Relaxed surfaces of Ag4Cs7 (P-3m1)

Miller indices refer to the conventional cell with roughly a = 5.7 Å, c = 63.5 Å. A slab's termination, or an adsorbate's site, needn't be the most stable one. Unless it was free, the lattice is the bulk crystal's, which may come from another functional.

A (0001) slab (8 Ag and 14 Cs atoms), relaxed in r2SCAN with the first 16 atoms held:
22
Lattice="5.7169 0 0 -2.8584 4.951 0 0 0 76.204" pbc="T T F"
Cs 0 0 13.045
Ag 2.858 1.65 13.045
Ag 0 3.301 13.045
Ag 2.858 0 15.376
Ag -1.429 2.476 15.376
Ag 1.429 2.476 15.376
Cs 0 0 17.9
Cs 0 3.301 22.588
Cs 2.858 1.65 27.111
Cs 0 0 31.663
Cs 0 3.301 36.203
Cs 2.858 1.65 40.755
Cs 0 0 45.301
Cs 0 3.301 49.847
Cs 2.858 1.65 54.398
Cs 0 0 58.939
Cs 0 0 8.293
Ag 2.858 0 10.715
Ag -1.429 2.475 10.715
Ag 1.429 2.475 10.715
Cs 0 3.301 63.501
Cs 2.858 1.65 68.005

A (0001) slab (8 Ag and 14 Cs atoms), relaxed in r2SCAN with the first 20 atoms held:
22
Lattice="5.7169 0 0 -2.8584 4.951 0 0 0 76.346" pbc="T T F"
Cs 2.858 1.65 12.742
Cs 0 0 17.282
Cs 0 3.301 21.834
Cs 2.858 1.65 26.357
Cs 0 0 31.045
Ag 2.858 0 33.569
Ag -1.429 2.475 33.569
Ag 1.429 2.475 33.569
Cs 0 0 35.9
Ag 2.858 1.65 35.9
Ag 0 3.301 35.9
Ag 2.858 0 38.231
Ag -1.429 2.476 38.231
Ag 1.429 2.476 38.231
Cs 0 0 40.755
Cs 0 3.301 45.443
Cs 2.858 1.65 49.966
Cs 0 0 54.518
Cs 0 3.301 59.058
Cs 2.858 1.65 63.61
Cs 0 3.301 8.19
Cs 0 0 68.156
